Relaxed point defects in MgZnSn2As4 (I-4)

Each is one defect in a periodic cell, named by the atoms that it adds and removes. Nearby atoms may have rearranged, and its site needn't be the most stable one. Unless it was free, the lattice is the bulk crystal's, which may come from another functional.

Li in place of one Zn atom (As64LiMg16Sn32Zn15, charge -1), relaxed in r2SCAN+rVV10:
128
Lattice="0 -11.8845 -11.8478 -11.8845 0 -11.8478 11.8845 0 -11.8478" pbc="T T T"
Li -0.01 -8.915 -32.564
As -1.442 -10.361 -31.156
Mg -2.948 -8.938 -29.64
As -4.37 -10.454 -28.101
As 1.554 -10.468 -28.115
As -1.555 -7.364 -28.115
Zn 2.958 -11.882 -26.659
Sn -5.935 -8.919 -26.667
Sn 0 -8.917 -26.681
Zn -2.96 -5.949 -26.661
Zn 2.968 -5.938 -26.654
Zn -8.915 -11.882 -26.641
Zn 8.913 -11.873 -26.639
As -7.462 -10.471 -25.228
As -1.532 -10.474 -25.226
As 4.402 -10.477 -25.226
As -4.406 -7.352 -25.225
As 1.528 -7.355 -25.226
As -1.535 -4.528 -25.223
Mg -11.868 -11.858 -23.662
Mg 5.942 -11.879 -23.689
Sn -8.91 -8.943 -23.689
Sn -2.973 -8.917 -23.703
Sn 2.971 -8.91 -23.703
Mg -5.946 -5.948 -23.69
Mg -0.003 -5.941 -23.693
Mg 5.939 -5.933 -23.687
Sn -2.965 -2.967 -23.694
As -10.463 -10.324 -22.159
As -4.539 -10.337 -22.167
As 1.409 -10.339 -22.169
As 7.349 -10.343 -22.171
As -7.353 -7.485 -22.173
As -1.412 -7.489 -22.17
As 4.536 -7.49 -22.168
As -4.535 -4.399 -22.175
As 1.403 -4.392 -22.173
As -1.418 -1.534 -22.165
Zn -5.959 -8.914 -20.724
Zn -0.002 -8.914 -20.725
Zn 5.954 -8.914 -20.723
Sn -8.905 -5.947 -20.707
Sn -2.977 -5.944 -20.734
Sn 2.969 -5.938 -20.743
Zn -0.004 -2.96 -20.727
Zn 5.938 -2.969 -20.718
Sn -2.985 -0.002 -20.708
As -7.399 -10.331 -19.302
As -1.442 -10.326 -19.295
As 4.505 -10.322 -19.29
As -10.45 -7.473 -19.311
As -4.51 -7.504 -19.293
As 1.437 -7.5 -19.296
As 7.395 -7.497 -19.303
As -7.368 -4.367 -19.294
As -1.442 -4.381 -19.296
As 4.5 -4.384 -19.29
As -4.524 -1.577 -19.295
As 1.439 -1.56 -19.295
Sn -5.951 -11.876 -17.783
Mg -8.941 -8.889 -17.791
Mg -2.975 -8.913 -17.76
Mg 2.969 -8.912 -17.759
Sn 5.949 -5.951 -17.784
Sn -11.852 -5.936 -17.786
Sn -5.951 -5.94 -17.773
Sn -0.005 -5.942 -17.772
Mg -8.91 -2.968 -17.762
Mg -2.98 -2.973 -17.763
Mg 2.963 -2.97 -17.765
Mg 8.918 -2.972 -17.765
Sn -5.938 -0.002 -17.772
Sn -0.034 -0.011 -17.785
As -7.518 -7.373 -16.252
As -4.387 -10.459 -16.244
As 1.558 -10.455 -16.237
As -1.564 -7.369 -16.238
As 4.384 -7.366 -16.243
As -10.324 -4.498 -16.235
As -4.383 -4.521 -16.242
As 1.563 -4.522 -16.24
As 7.505 -4.52 -16.248
As -7.508 -1.419 -16.241
As -1.565 -1.446 -16.233
As 4.377 -1.424 -16.247
Sn -5.955 -8.909 -14.82
Sn -0.004 -8.912 -14.792
Zn 2.966 -5.953 -14.792
Zn -2.977 -5.943 -14.794
Sn -5.945 -2.97 -14.813
Sn -0.007 -2.981 -14.806
Sn 5.941 -2.972 -14.817
Zn -2.973 -0.004 -14.806
As -1.544 -10.465 -13.353
As -4.432 -7.353 -13.381
As 1.537 -7.358 -13.352
As -7.482 -4.528 -13.372
As -1.529 -4.542 -13.361
As 4.407 -4.53 -13.372
As -10.364 -1.398 -13.362
As -4.411 -1.411 -13.37
As 1.531 -1.416 -13.372
As 7.473 -1.413 -13.37
Sn -8.915 -2.961 -11.852
Sn -2.976 -2.978 -11.851
Sn -2.982 -8.881 -11.842
Mg -0.024 -5.964 -11.813
Sn 2.963 -2.977 -11.845
Mg -5.948 -0.004 -11.839
Mg -0.002 -0.001 -11.843
As -1.43 -7.499 -10.315
As -4.549 -4.382 -10.315
As 1.415 -4.41 -10.314
As -7.344 -1.556 -10.317
As -1.406 -1.552 -10.324
As 4.532 -1.545 -10.327
Sn -2.963 -5.939 -8.924
Zn 0 -2.985 -8.877
Zn 5.939 -2.974 -8.886
Sn -8.929 -0.001 -8.923
Sn -2.972 -0.005 -8.895
Sn 2.974 0 -8.886
As -1.444 -4.385 -7.445
As -4.504 -1.559 -7.444
As 1.436 -1.56 -7.449
Sn 0.001 0.001 -5.923
As -1.568 -1.419 -4.391
Sn 0.003 -2.962 -2.96
